Relaxed structures: amorphous Si0.7Sc0.3O1.13N0.48 on GaN

The learned potential PET-MAD made the insulator by melting and quenching. DFT then relaxed each cell, the stacks only partly.

A periodic stack with two interfaces, and hydrogen caps where the channel is cut (Ga120H18N147O61Sc15Si35), relaxed in r2SCAN:
396
Lattice="9.5674 5.5237 0 -9.5674 5.5237 0 0 0 46.6781" pbc="T T T"
Ga 1.538 2.731 0.038
Ga 6.359 5.422 0.028
Ga 4.805 8.242 -0.004
Ga -0.004 10.997 0.03
Ga -6.389 5.511 0.061
Ga 3.216 5.453 0.125
Ga -1.56 8.181 0.097
Ga -4.801 8.222 0.17
N -0.073 1.81 0.646
N -4.787 4.576 0.647
N -1.593 4.62 0.577
N 0.095 7.327 0.604
N 3.212 7.337 0.616
N 6.419 7.295 0.579
N 1.623 10.045 0.628
N -1.604 10.051 0.643
N 3.142 1.834 0.699
N 4.801 4.533 0.738
N 1.586 4.56 0.698
N -3.199 7.294 0.66
Ga -1.592 4.607 2.547
Ga -3.173 1.836 2.558
Ga -0.02 1.841 2.579
Ga 3.172 1.842 2.629
Ga -4.781 4.603 2.589
Ga 1.585 4.597 2.612
Ga -3.187 7.347 2.612
Ga 0.034 7.356 2.561
Ga 3.184 7.376 2.566
Ga -1.595 10.122 2.595
Ga 1.6 10.103 2.571
Ga 4.786 4.6 2.652
N 0 0 3.237
N -4.784 2.762 3.237
N -1.595 2.762 3.237
N 1.595 2.762 3.237
N 4.784 2.762 3.237
N -6.378 5.524 3.237
N -3.189 5.524 3.237
N 0 5.524 3.237
N 3.189 5.524 3.237
N 6.378 5.524 3.237
N -1.595 8.286 3.237
N 1.595 8.286 3.237
Ga 0 0 5.194
Ga -4.784 2.762 5.194
Ga -1.595 2.762 5.194
Ga 1.595 2.762 5.194
Ga 4.784 2.762 5.194
Ga -6.378 5.524 5.194
Ga -3.189 5.524 5.194
Ga 0 5.524 5.194
Ga 3.189 5.524 5.194
Ga 6.378 5.524 5.194
Ga -1.595 8.286 5.194
Ga 1.595 8.286 5.194
N -3.189 1.841 5.834
N 0 1.841 5.834
N 3.189 1.841 5.834
N -7.973 4.603 5.834
N -4.784 4.603 5.834
N -1.595 4.603 5.834
N 1.595 4.603 5.834
N 4.784 4.603 5.834
N 7.973 4.603 5.834
N -3.189 7.365 5.834
N 0 7.365 5.834
N 3.189 7.365 5.834
Ga -3.189 1.841 7.792
Ga 0 1.841 7.792
Ga 3.189 1.841 7.792
Ga -7.973 4.603 7.792
Ga -4.784 4.603 7.792
Ga -1.595 4.603 7.792
Ga 1.595 4.603 7.792
Ga 4.784 4.603 7.792
Ga 7.973 4.603 7.792
Ga -3.189 7.365 7.792
Ga 0 7.365 7.792
Ga 3.189 7.365 7.792
N 0 0 8.432
N -4.784 2.762 8.432
N -1.595 2.762 8.432
N 1.595 2.762 8.432
N 4.784 2.762 8.432
N -6.378 5.524 8.432
N -3.189 5.524 8.432
N 0 5.524 8.432
N 3.189 5.524 8.432
N 6.378 5.524 8.432
N -1.595 8.286 8.432
N 1.595 8.286 8.432
Ga 0 0 10.389
Ga -4.784 2.762 10.389
Ga -1.595 2.762 10.389
Ga 1.595 2.762 10.389
Ga 4.784 2.762 10.389
Ga -6.378 5.524 10.389
Ga -3.189 5.524 10.389
Ga 0 5.524 10.389
Ga 3.189 5.524 10.389
Ga 6.378 5.524 10.389
Ga -1.595 8.286 10.389
Ga 1.595 8.286 10.389
N -3.189 1.841 11.029
N 0 1.841 11.029
N 3.189 1.841 11.029
N -7.973 4.603 11.029
N -4.784 4.603 11.029
N -1.595 4.603 11.029
N 1.595 4.603 11.029
N 4.784 4.603 11.029
N 7.973 4.603 11.029
N -3.189 7.365 11.029
N 0 7.365 11.029
N 3.189 7.365 11.029
H -3.189 1.841 12.049
H 0 1.841 12.049
H 3.189 1.841 12.049
H -7.973 4.603 12.049
H -1.595 4.603 12.049
H 4.784 4.603 12.049
H -3.189 7.365 12.049
H 0 7.365 12.049
H 3.189 7.365 12.049
H -3.189 1.841 16.009
H 0 1.841 16.009
H 3.189 1.841 16.009
H -7.973 4.603 16.009
H -1.595 4.603 16.009
H 4.784 4.603 16.009
H -3.189 7.365 16.009
H 0 7.365 16.009
H 3.189 7.365 16.009
N -3.189 1.841 17.029
N 0 1.841 17.029
N 3.189 1.841 17.029
N -7.973 4.603 17.029
N -4.784 4.603 17.029
N -1.595 4.603 17.029
N 1.595 4.603 17.029
N 4.784 4.603 17.029
N 7.973 4.603 17.029
N -3.189 7.365 17.029
N 0 7.365 17.029
N 3.189 7.365 17.029
Ga 0 0 17.669
Ga -4.784 2.762 17.669
Ga -1.595 2.762 17.669
Ga 1.595 2.762 17.669
Ga 4.784 2.762 17.669
Ga -6.378 5.524 17.669
Ga -3.189 5.524 17.669
Ga 0 5.524 17.669
Ga 3.189 5.524 17.669
Ga 6.378 5.524 17.669
Ga -1.595 8.286 17.669
Ga 1.595 8.286 17.669
N 0 0 19.626
N -4.784 2.762 19.626
N -1.595 2.762 19.626
N 1.595 2.762 19.626
N 4.784 2.762 19.626
N -6.378 5.524 19.626
N -3.189 5.524 19.626
N 0 5.524 19.626
N 3.189 5.524 19.626
N 6.378 5.524 19.626
N -1.595 8.286 19.626
N 1.595 8.286 19.626
Ga -3.189 1.841 20.266
Ga 0 1.841 20.266
Ga 3.189 1.841 20.266
Ga -7.973 4.603 20.266
Ga -4.784 4.603 20.266
Ga -1.595 4.603 20.266
Ga 1.595 4.603 20.266
Ga 4.784 4.603 20.266
Ga 7.973 4.603 20.266
Ga -3.189 7.365 20.266
Ga 0 7.365 20.266
Ga 3.189 7.365 20.266
N -3.189 1.841 22.223
N 0 1.841 22.223
N 3.189 1.841 22.223
N -7.973 4.603 22.223
N -4.784 4.603 22.223
N -1.595 4.603 22.223
N 1.595 4.603 22.223
N 4.784 4.603 22.223
N 7.973 4.603 22.223
N -3.189 7.365 22.223
N 0 7.365 22.223
N 3.189 7.365 22.223
Ga 0 0 22.863
Ga -4.784 2.762 22.863
Ga -1.595 2.762 22.863
Ga 1.595 2.762 22.863
Ga 4.784 2.762 22.863
Ga -6.378 5.524 22.863
Ga -3.189 5.524 22.863
Ga 0 5.524 22.863
Ga 3.189 5.524 22.863
Ga 6.378 5.524 22.863
Ga -1.595 8.286 22.863
Ga 1.595 8.286 22.863
N 0 0 24.82
N -4.784 2.762 24.82
N -1.595 2.762 24.82
N 1.595 2.762 24.82
N 4.784 2.762 24.82
N -6.378 5.524 24.82
N -3.189 5.524 24.82
N 0 5.524 24.82
N 3.189 5.524 24.82
N 6.378 5.524 24.82
N -1.595 8.286 24.82
N 1.595 8.286 24.82
Ga -4.793 4.608 25.424
Ga -6.382 7.35 25.416
Ga 3.18 7.389 25.422
Ga -3.186 1.859 25.458
Ga 0.005 1.862 25.489
Ga -7.962 4.596 25.471
Ga -1.583 4.603 25.48
Ga 1.566 4.614 25.484
Ga 4.794 4.602 25.464
Ga 7.988 4.616 25.454
Ga -3.207 7.382 25.503
Ga 0.006 7.362 25.48
N -4.794 4.637 27.34
N -6.41 7.308 27.307
N 3.159 7.478 27.332
N -3.187 1.926 27.401
N -7.942 4.6 27.41
N -1.603 4.649 27.424
N 4.802 4.647 27.433
N 8.043 4.692 27.399
N -0.039 7.417 27.436
N 0.044 1.961 27.469
N 1.508 4.707 27.458
N -3.269 7.457 27.576
Ga 3.169 5.641 27.898
Ga 0.111 0.125 28.026
Ga -4.796 2.823 27.959
Ga -3.234 5.542 27.968
Ga 6.423 5.608 28.015
Ga -1.605 8.399 28.018
Ga 4.552 2.83 28.12
Ga 1.712 2.866 28.058
Ga -6.35 5.51 28.072
Ga 1.556 8.311 28.133
Ga -1.587 2.814 28.157
Ga -0.131 5.648 28.217
N 3.016 3.058 29.609
O -3.291 5.011 29.742
N 3.196 5.941 29.716
O 7.011 5.871 29.703
O -8.71 5.803 29.771
O 4.418 8.43 29.839
O -5.924 5.59 29.923
O -1.238 8.586 29.884
N -1.601 2.922 30.094
N 1.62 8.226 30.116
N -0.86 5.902 30.196
Si 3.162 7.503 30.367
Si -1.924 4.548 30.616
Si 3.134 4.495 30.573
Si -2.195 1.44 30.825
Sc 0.273 9.749 30.763
Sc -7.084 6.917 30.863
Si -1.634 7.355 30.923
O 4.679 4.428 31.237
Sc -4.661 4.514 31.167
O -3.202 7.801 31.242
O 8.487 6.054 31.687
N 1.963 4.691 31.754
O 6.119 7.194 31.82
Sc 1.064 6.539 31.905
O 3.271 7.295 31.978
Si 5.368 3.221 32.148
N -2.632 4.766 32.135
N 1.114 2.042 32.315
O -0.854 7.56 32.346
O -5.533 7.766 32.352
O 0.982 10.392 32.555
Si 0.147 0.771 32.749
O -5.768 5.312 32.78
Sc 4.841 6.112 32.76
Si 1.308 3.617 32.88
O -0.126 4.418 33.155
O 5.848 4.2 33.348
Si -1.753 4.368 33.524
Si -5.295 6.648 33.599
O 1.405 7.438 33.748
O -2.173 2.836 33.908
O -3.781 7.026 33.95
Sc 2.32 9.493 33.98
O 2.363 3.619 34.114
O -0.48 0.803 34.227
Sc -1.887 7.415 34.411
O -5.491 3.361 34.53
O 4.66 6.316 34.766
O -1.88 5.324 34.86
O -6.309 6.867 34.861
Si -1.428 1.867 34.956
Si 1.333 6.877 35.268
Si 2.979 2.888 35.423
O 1.156 5.323 35.514
Sc 5.95 4.606 35.593
Si 4.135 7.66 35.577
N -1.798 9.158 35.566
N 1.232 9.927 35.708
O 7.053 6.514 35.792
O 4.346 3.53 35.931
O -0.071 7.454 35.866
O -0.678 2.835 35.952
O 2.591 7.444 36.056
Si -0.227 9.097 36.148
O 1.838 3.098 36.59
Sc -1.915 4.395 36.874
Si 1.391 4.67 36.989
N 5.027 7.965 36.974
Si -7.762 4.777 37.308
Si 6.366 6.968 37.272
O -0.052 4.547 37.733
O -3.652 4.846 37.682
O -6.338 4.188 37.85
O 2.556 5.337 37.797
O 0.33 9.221 37.812
Sc 0.068 2.315 37.882
N 5.969 5.422 37.854
N -2.104 2.477 38.047
N -8.074 6.261 37.973
Si -4.766 3.752 38.152
O 3.787 2.349 38.703
Sc 3.944 4.303 38.765
Si 2.415 1.648 39.126
O 1.278 2.828 39.411
Si 6.638 5.18 39.406
Si -0.089 9.152 39.438
Si -2.571 2.735 39.712
N -4.298 3.228 39.79
N -1.341 10.173 39.775
O -0.437 7.631 39.878
O 5.613 4.089 40.046
O 1.259 9.686 40.144
O -1.389 3.646 40.272
N 6.998 6.666 40.31
O 2.909 4.694 40.481
O -6.835 6.296 40.476
Sc 0.419 4.201 40.881
O 0.239 0.904 41.068
Si -8.028 5.439 41.138
Si 8.289 5.868 41.059
O 4.583 6.602 41.415
Si 4.734 8.224 41.414
Si -0.687 7.401 41.497
Sc -4.014 8.243 41.606
Si 3.629 5.333 41.781
O -0.598 5.827 41.845
O 3.257 8.601 41.966
N -2.078 7.931 42.328
O 0.562 8.131 42.253
O -3.714 3.358 42.471
O 7.884 5.387 42.501
O 0.403 3.394 42.592
O 2.295 5.872 42.604
O -4.926 6.769 42.589
N 4.558 4.2 42.657
N -7.842 4.877 42.72
Si 1.947 8.646 42.938
Sc -1.61 6.322 43.749
Sc -1.574 9.636 43.89
Si 0.038 3.634 44.129
Si -3.322 3.674 44.058
Si -4.995 6.483 44.141
Si -8.01 5.63 44.202
Si 1.995 6.053 44.195
Si 4.616 4.28 44.308
N 1.968 7.809 44.494
N -1.659 3.372 44.571
N 0.39 5.345 44.643
N -3.551 5.476 44.577
N -6.455 5.854 44.847
O 1.069 2.643 44.931
O -4.382 2.823 44.902
O 6.127 4.755 44.905
N 3.313 5.193 44.95
O -4.88 8.109 44.895
N 0.119 10.707 44.872
O -1.513 7.864 44.966
Ga 1.663 8.242 46.435
Ga -1.61 2.779 46.514
Ga -3.226 5.479 46.594
Ga 0.062 5.494 46.606

A periodic stack with two interfaces, and hydrogen caps where the channel is cut (Ga120H18N147O61Sc15Si35), relaxed in r2SCAN:
396
Lattice="9.5674 5.5237 0 -9.5674 5.5237 0 0 0 47.7312" pbc="T T T"
Ga -1.643 2.737 0.033
Ga 1.585 2.767 0.005
Ga -3.206 5.507 0.021
Ga 3.156 5.521 0
Ga 6.303 5.468 0.033
Ga 9.537 5.515 0.035
Ga -1.605 8.261 0.029
Ga 1.565 8.292 -0.002
N -0.037 1.825 0.632
N -7.987 4.624 0.626
N -1.593 4.604 0.614
N 7.932 4.588 0.648
N -0.015 7.329 0.633
N 6.339 7.316 0.644
N -3.217 7.358 0.581
N 3.171 7.39 0.626
N 3.172 1.86 0.696
N -4.787 4.618 0.68
N 1.565 4.602 0.667
N 4.746 4.565 0.671
Ga -0.002 1.84 2.591
Ga 3.188 1.845 2.607
Ga -7.97 4.607 2.584
Ga -4.787 4.605 2.598
Ga -1.587 4.609 2.58
Ga 1.589 4.605 2.59
Ga 4.775 4.596 2.603
Ga 7.965 4.604 2.601
Ga -3.199 7.365 2.577
Ga 0.004 7.353 2.584
Ga 3.189 7.371 2.575
Ga 6.368 7.359 2.592
N 0 0 3.237
N -4.784 2.762 3.237
N -1.595 2.762 3.237
N 1.595 2.762 3.237
N 4.784 2.762 3.237
N -6.378 5.524 3.237
N -3.189 5.524 3.237
N 0 5.524 3.237
N 3.189 5.524 3.237
N 6.378 5.524 3.237
N -1.595 8.286 3.237
N 1.595 8.286 3.237
Ga 0 0 5.194
Ga -4.784 2.762 5.194
Ga -1.595 2.762 5.194
Ga 1.595 2.762 5.194
Ga 4.784 2.762 5.194
Ga -6.378 5.524 5.194
Ga -3.189 5.524 5.194
Ga 0 5.524 5.194
Ga 3.189 5.524 5.194
Ga 6.378 5.524 5.194
Ga -1.595 8.286 5.194
Ga 1.595 8.286 5.194
N -3.189 1.841 5.835
N 0 1.841 5.835
N 3.189 1.841 5.835
N -7.973 4.603 5.835
N -4.784 4.603 5.835
N -1.595 4.603 5.835
N 1.595 4.603 5.835
N 4.784 4.603 5.835
N 7.973 4.603 5.835
N -3.189 7.365 5.835
N 0 7.365 5.835
N 3.189 7.365 5.835
Ga -3.189 1.841 7.792
Ga 0 1.841 7.792
Ga 3.189 1.841 7.792
Ga -7.973 4.603 7.792
Ga -4.784 4.603 7.792
Ga -1.595 4.603 7.792
Ga 1.595 4.603 7.792
Ga 4.784 4.603 7.792
Ga 7.973 4.603 7.792
Ga -3.189 7.365 7.792
Ga 0 7.365 7.792
Ga 3.189 7.365 7.792
N 0 0 8.432
N -4.784 2.762 8.432
N -1.595 2.762 8.432
N 1.595 2.762 8.432
N 4.784 2.762 8.432
N -6.378 5.524 8.432
N -3.189 5.524 8.432
N 0 5.524 8.432
N 3.189 5.524 8.432
N 6.378 5.524 8.432
N -1.595 8.286 8.432
N 1.595 8.286 8.432
Ga 0 0 10.389
Ga -4.784 2.762 10.389
Ga -1.595 2.762 10.389
Ga 1.595 2.762 10.389
Ga 4.784 2.762 10.389
Ga -6.378 5.524 10.389
Ga -3.189 5.524 10.389
Ga 0 5.524 10.389
Ga 3.189 5.524 10.389
Ga 6.378 5.524 10.389
Ga -1.595 8.286 10.389
Ga 1.595 8.286 10.389
N -3.189 1.841 11.029
N 0 1.841 11.029
N 3.189 1.841 11.029
N -7.973 4.603 11.029
N -4.784 4.603 11.029
N -1.595 4.603 11.029
N 1.595 4.603 11.029
N 4.784 4.603 11.029
N 7.973 4.603 11.029
N -3.189 7.365 11.029
N 0 7.365 11.029
N 3.189 7.365 11.029
H -3.189 1.841 12.049
H 0 1.841 12.049
H 3.189 1.841 12.049
H -7.973 4.603 12.049
H -1.595 4.603 12.049
H 4.784 4.603 12.049
H -3.189 7.365 12.049
H 0 7.365 12.049
H 3.189 7.365 12.049
H -3.189 1.841 16.009
H 0 1.841 16.009
H 3.189 1.841 16.009
H -7.973 4.603 16.009
H -1.595 4.603 16.009
H 4.784 4.603 16.009
H -3.189 7.365 16.009
H 0 7.365 16.009
H 3.189 7.365 16.009
N -3.189 1.841 17.029
N 0 1.841 17.029
N 3.189 1.841 17.029
N -7.973 4.603 17.029
N -4.784 4.603 17.029
N -1.595 4.603 17.029
N 1.595 4.603 17.029
N 4.784 4.603 17.029
N 7.973 4.603 17.029
N -3.189 7.365 17.029
N 0 7.365 17.029
N 3.189 7.365 17.029
Ga 0 0 17.669
Ga -4.784 2.762 17.669
Ga -1.595 2.762 17.669
Ga 1.595 2.762 17.669
Ga 4.784 2.762 17.669
Ga -6.378 5.524 17.669
Ga -3.189 5.524 17.669
Ga 0 5.524 17.669
Ga 3.189 5.524 17.669
Ga 6.378 5.524 17.669
Ga -1.595 8.286 17.669
Ga 1.595 8.286 17.669
N 0 0 19.626
N -4.784 2.762 19.626
N -1.595 2.762 19.626
N 1.595 2.762 19.626
N 4.784 2.762 19.626
N -6.378 5.524 19.626
N -3.189 5.524 19.626
N 0 5.524 19.626
N 3.189 5.524 19.626
N 6.378 5.524 19.626
N -1.595 8.286 19.626
N 1.595 8.286 19.626
Ga -3.189 1.841 20.266
Ga 0 1.841 20.266
Ga 3.189 1.841 20.266
Ga -7.973 4.603 20.266
Ga -4.784 4.603 20.266
Ga -1.595 4.603 20.266
Ga 1.595 4.603 20.266
Ga 4.784 4.603 20.266
Ga 7.973 4.603 20.266
Ga -3.189 7.365 20.266
Ga 0 7.365 20.266
Ga 3.189 7.365 20.266
N -3.189 1.841 22.223
N 0 1.841 22.223
N 3.189 1.841 22.223
N -7.973 4.603 22.223
N -4.784 4.603 22.223
N -1.595 4.603 22.223
N 1.595 4.603 22.223
N 4.784 4.603 22.223
N 7.973 4.603 22.223
N -3.189 7.365 22.223
N 0 7.365 22.223
N 3.189 7.365 22.223
Ga 0 0 22.863
Ga -4.784 2.762 22.863
Ga -1.595 2.762 22.863
Ga 1.595 2.762 22.863
Ga 4.784 2.762 22.863
Ga -6.378 5.524 22.863
Ga -3.189 5.524 22.863
Ga 0 5.524 22.863
Ga 3.189 5.524 22.863
Ga 6.378 5.524 22.863
Ga -1.595 8.286 22.863
Ga 1.595 8.286 22.863
N 0 0 24.82
N -4.784 2.762 24.82
N -1.595 2.762 24.82
N 1.595 2.762 24.82
N 4.784 2.762 24.82
N -6.378 5.524 24.82
N -3.189 5.524 24.82
N 0 5.524 24.82
N 3.189 5.524 24.82
N 6.378 5.524 24.82
N -1.595 8.286 24.82
N 1.595 8.286 24.82
Ga 3.187 1.844 25.437
Ga -1.572 4.606 25.439
Ga -3.192 7.382 25.416
Ga 6.374 7.365 25.433
Ga 0.003 1.831 25.491
Ga -4.795 4.593 25.459
Ga 1.601 4.615 25.484
Ga 4.768 4.609 25.483
Ga 0.027 7.366 25.498
Ga 3.188 7.358 25.476
Ga -1.58 10.117 25.47
Ga 1.58 10.12 25.5
N 3.188 1.844 27.355
N -7.985 4.619 27.444
N -1.561 4.635 27.394
N 1.626 4.618 27.418
N 6.385 7.347 27.361
N -3.195 7.373 27.352
N 0.107 7.379 27.437
N 3.25 7.356 27.392
N -1.57 10.069 27.422
N -0.006 1.835 27.476
N -4.77 4.588 27.532
N 4.776 4.605 27.452
Ga -3.15 5.547 27.82
Ga 6.407 5.486 27.922
Ga -1.603 2.794 28.005
Ga 1.601 2.789 27.982
Ga -6.411 5.545 28.024
Ga -1.536 8.211 28.029
Ga -4.774 8.282 28.014
Ga 4.812 8.227 28.061
Ga 0.07 5.545 28.158
Ga 3.188 5.55 28.211
Ga 1.711 8.3 28.177
Ga -0.018 11.022 28.213
O -2.123 2.883 29.741
O -1.756 7.589 29.714
O 6.682 5.709 29.788
O -4.966 8.048 29.82
O 1.922 2.89 29.865
O -6.613 5.947 29.858
N 2.381 8.553 29.936
N -0.001 5.447 29.999
N 3.054 5.784 30.065
O 4.997 7.74 30.113
N -0.128 10.822 30.09
Si 3.206 1.971 30.348
Si -2.979 1.78 30.512
Si 3.34 7.339 30.647
Si -1.188 6.415 30.663
Si 7.957 5.301 30.911
Sc -7.912 4.612 30.983
Sc 1.571 4.652 31.043
O -2.523 5.514 31.097
N 7.451 6.691 31.841
O -1.841 9.5 31.816
O 3.033 1.955 31.958
O -0.662 7.103 32.06
N 3.459 7.629 32.433
Si -3.19 5.308 32.536
O 0.726 9.357 32.5
O -4.033 3.895 32.597
Si -0.679 8.634 32.574
O -0.138 3.812 32.736
O -6.34 5.016 32.728
O 2.616 5.047 32.669
O -4.199 6.539 32.843
Sc -0.585 1.89 33.036
Si -5.559 3.589 33.112
Si -5.797 6.594 33.098
Si 3.216 6.24 33.502
O -2.135 5.29 33.753
O 0.891 1.127 34.041
Si -0.91 4.291 34.102
O -1.121 8.57 34.135
O 4.672 5.98 34.391
O -1.574 2.788 34.612
N -6.04 7.244 34.627
O -5.589 3.502 34.75
N 2.378 6.319 35.017
Si 1.952 1.319 35.241
N -0.041 4.726 35.441
Si -0.965 8.419 35.691
Sc 6.152 7.348 35.8
Sc -4.713 8.275 35.777
O -7.275 5.371 35.868
Si 1.019 5.915 35.948
Si 3.787 5.854 35.884
Si -6.278 4.151 36.121
N -2.562 8.447 36.346
O 1.412 2.36 36.365
O 3.867 4.283 36.383
O 7.132 5.807 36.443
N 0.093 7.294 36.406
Sc -0.527 3.122 36.687
O 4.568 6.893 36.8
N -0.384 9.69 36.819
O -2.853 5.769 36.856
O 2.342 8.657 36.919
O -2.693 3.203 37.135
O -5.036 4.471 37.056
Si 7.544 4.493 37.253
Si 0.807 8.584 37.341
O 1.703 5.584 37.42
Si -2.744 7.193 37.593
Si -3.547 4.494 37.68
O -4.345 7.716 37.881
Sc 2.207 3.562 38.122
O 0.012 3.96 38.324
N 6.913 4.195 38.811
Sc 0.096 5.887 38.811
O 1.868 1.782 38.934
O 0.804 8.231 38.935
N -1.767 7.1 38.961
Si 5.267 3.418 39.104
O -3.64 4.846 39.233
N 3.755 3.95 39.44
Si -2.029 8.496 39.958
O -8.52 5.069 40.114
Si 1.641 1.056 40.3
Si 0.883 9.018 40.39
O 0.709 5.587 40.636
N -3.634 8.245 40.588
Sc -3.481 6.064 40.799
O 2.182 8.428 41.12
N -0.688 8.668 41.088
O 0.545 1.877 41.203
O -6.523 6.528 41.172
O 4.562 5.864 41.385
Sc 4.282 3.949 41.493
O -1.984 2.694 41.58
O -1.786 5.577 41.561
O -4.663 3.204 41.705
Si -0.235 5.491 41.912
Si -0.492 2.518 42.208
Si 3.31 8.629 42.291
Si -3.309 2.837 42.514
O 0.055 4.042 42.732
Si -6.099 6.104 42.712
Si -0.835 8.13 42.743
O -4.463 6.298 42.754
Si 4.523 6.192 42.967
O 0.098 6.732 42.979
N -6.557 4.552 43.101
O -2.324 7.855 43.235
O 6.071 6.91 43.32
N 3.293 7.329 43.404
O -0.599 1.764 43.627
O 2.907 1.802 43.648
N 4.51 4.62 43.581
O -3.009 3.907 43.703
O -0.194 9.256 43.725
Sc -3.51 7.03 44.503
Sc 0.064 3.473 44.948
Sc 7.614 6.4 44.881
Sc 1.838 6.486 44.853
Sc -6.378 3.915 45.056
Si 3.007 1.862 45.312
Si -3.173 3.764 45.348
Si 4.559 4.556 45.258
Si -0.14 9.137 45.361
N 4.558 2.811 45.706
N -1.799 2.775 45.839
N -4.627 3.126 45.846
O 6.076 5.239 45.83
O 0.264 5.34 45.756
O -3.018 5.397 45.802
N -6.25 5.805 45.846
N 1.375 8.421 45.794
N 1.607 2.629 45.863
N 3.28 5.497 45.874
O -1.434 8.276 45.896
O -0.401 10.724 45.867
Ga 0.017 5.5 47.641
Ga 4.729 2.745 47.692
Ga -4.792 2.772 47.682
Ga -6.359 5.571 47.718
